Relaxed structures: In0.5625Ga0.4375P/InP on In0.5625Ga0.4375P(110)

Each layer is strained to the substrate's lattice, and an alloy is one quasirandom cell.

Bulk In0.5625Ga0.4375P, strained in its (110) plane (7 Ga, 9 In and 16 P atoms), relaxed in r2SCAN+rVV10:
32
Lattice="8.0441 0 0 0 11.376 0 0 0 8.0348" pbc="T T T"
P 2.118 4.264 0.894
P 6.014 9.863 0.896
In 4.054 0.051 0.972
In 7.997 0.06 0.964
P 5.924 4.154 1.005
Ga 4.059 5.618 0.97
In 8.007 5.632 0.962
P 2.012 9.984 1.009
P 7.932 1.542 3.013
In 2.062 2.87 3.028
Ga 5.976 2.858 3.034
P 4.027 6.879 3.014
P 0.006 7.084 3.019
In 2.076 8.504 3.038
In 5.976 8.5 3.034
P 4.13 1.396 3.113
P 5.939 4.184 5.022
P 2.122 10.076 5.024
Ga 4.06 0.05 5.062
In 8.007 0.057 5.059
P 2.11 4.294 5.128
Ga 4.062 5.625 5.055
In 8.01 5.637 5.057
P 5.922 9.955 5.132
P 4.024 1.508 6.938
P 0.003 1.654 7.027
Ga 2.067 2.884 7.009
Ga 5.982 2.871 7.012
P 4.131 6.996 7.029
P 7.938 7.202 7.015
In 2.069 8.509 7.011
Ga 5.977 8.502 7.012

Bulk InP, strained in its (110) plane (InP), relaxed in r2SCAN+rVV10:
{"group": "Imm2", "cell": {"a": 4.022, "b": 4.273, "c": 5.688}, "sites": [["In", "2a", 0, 0, 0.006], ["P", "2b", 0, 0.5, 0.244]]}

A superlattice of the two layers (14 Ga, 50 In and 64 P atoms), relaxed in r2SCAN:
128
Lattice="8.0441 0 0 0 11.376 0 0 0 33.1627" pbc="T T T"
In 4.042 0.049 0.99
In 8.02 0.053 0.985
P 2.11 4.306 0.984
Ga 4.036 5.648 1.045
In 8.021 5.668 0.989
P 6.027 9.911 0.983
P 2.014 9.959 0.971
P 5.926 4.233 1.11
P 7.937 1.566 3.014
P 0.006 7.128 3.039
In 2.08 8.536 3.045
P 4.127 1.414 3.129
In 2.062 2.885 3.082
Ga 5.975 2.88 3.08
P 4.024 6.917 3.07
In 5.973 8.528 3.092
P 2.122 10.105 5.036
Ga 4.059 0.079 5.089
In 8.009 0.084 5.07
P 5.939 4.204 5.064
Ga 4.061 5.648 5.094
In 8.011 5.662 5.072
P 2.109 4.319 5.172
P 5.923 9.989 5.179
P 4.024 1.533 6.973
P 0.004 1.671 7.05
Ga 5.987 2.892 7.049
P 7.938 7.224 7.041
In 2.066 8.536 7.029
Ga 2.064 2.908 7.052
P 4.132 7.027 7.055
Ga 5.98 8.53 7.053
In 4.052 0.075 9.045
In 8 0.084 9.028
P 2.119 4.29 8.97
Ga 4.059 5.643 9.02
In 8.011 5.663 9.035
P 6.016 9.887 8.976
P 5.927 4.184 9.065
P 2.012 10.003 9.071
P 7.935 1.575 11.072
In 2.062 2.901 11.108
Ga 5.979 2.888 11.089
P 4.03 6.899 11.054
P 0.011 7.1 11.109
In 2.08 8.525 11.106
In 5.982 8.519 11.111
P 4.132 1.429 11.185
Ga 4.065 0.083 13.138
In 8.013 0.086 13.112
P 5.943 4.199 13.082
Ga 4.064 5.645 13.082
P 2.122 10.118 13.079
P 2.112 4.309 13.226
In 8.013 5.658 13.158
P 5.934 9.997 13.195
P 4.026 1.511 15.039
P 4.127 7.108 14.963
P 0.006 1.624 15.116
Ga 2.052 2.871 15.097
Ga 6.002 2.859 15.052
P 7.94 7.239 15.115
In 2.052 8.567 15.072
Ga 5.991 8.561 15.08
P 2.017 4.192 17.05
P 6.024 4.154 17.033
P 6.019 9.876 17.041
In 4.038 0.045 17.118
In 8.02 0.043 17.111
In 4.039 5.687 17.076
In 8.023 5.681 17.111
P 2.013 9.952 17.173
In 2.005 2.86 19.217
In 6.034 2.864 19.227
P 4.022 7.042 19.221
P 8.04 7.035 19.249
In 6.034 8.541 19.206
P 4.025 1.377 19.261
P 8.036 1.364 19.267
In 2.006 8.536 19.264
In 4.022 0.004 21.382
In 8.04 0.004 21.395
P 2.009 4.209 21.363
P 6.03 4.213 21.371
In 4.02 5.702 21.374
In 8.042 5.699 21.39
P 2.009 9.89 21.398
P 6.03 9.884 21.358
P 4.022 1.364 23.512
P 8.041 1.367 23.523
In 2.011 2.854 23.501
In 6.029 2.857 23.511
P 4.021 7.042 23.526
P 8.042 7.052 23.52
In 2.013 8.536 23.531
In 6.028 8.537 23.504
In 4.022 0.011 25.646
P 2.01 4.204 25.643
In 8.041 5.691 25.648
P 6.03 9.895 25.64
In 8.041 0.009 25.656
P 6.031 4.2 25.66
In 4.022 5.695 25.676
P 2.011 9.9 25.658
P 4.021 1.357 27.785
P 8.043 1.352 27.8
In 2.011 2.846 27.776
In 6.032 2.847 27.803
P 4.022 7.051 27.822
P 8.042 7.062 27.767
In 2.014 8.544 27.791
In 6.028 8.545 27.78
P 2.013 4.222 29.895
P 6.03 4.22 29.932
In 8.043 5.701 29.891
P 2.017 9.871 29.944
P 6.027 9.879 29.932
In 0.002 11.373 29.94
In 4.02 11.374 29.916
In 4.022 5.708 29.981
P 4.025 1.392 32.023
P 8.042 1.422 32.034
In 2.027 2.893 32.04
P 8.042 7.035 32.029
In 6.017 2.898 32.092
In 2.034 8.498 32.077
In 6.013 8.498 32.056
P 4.03 6.958 32.211
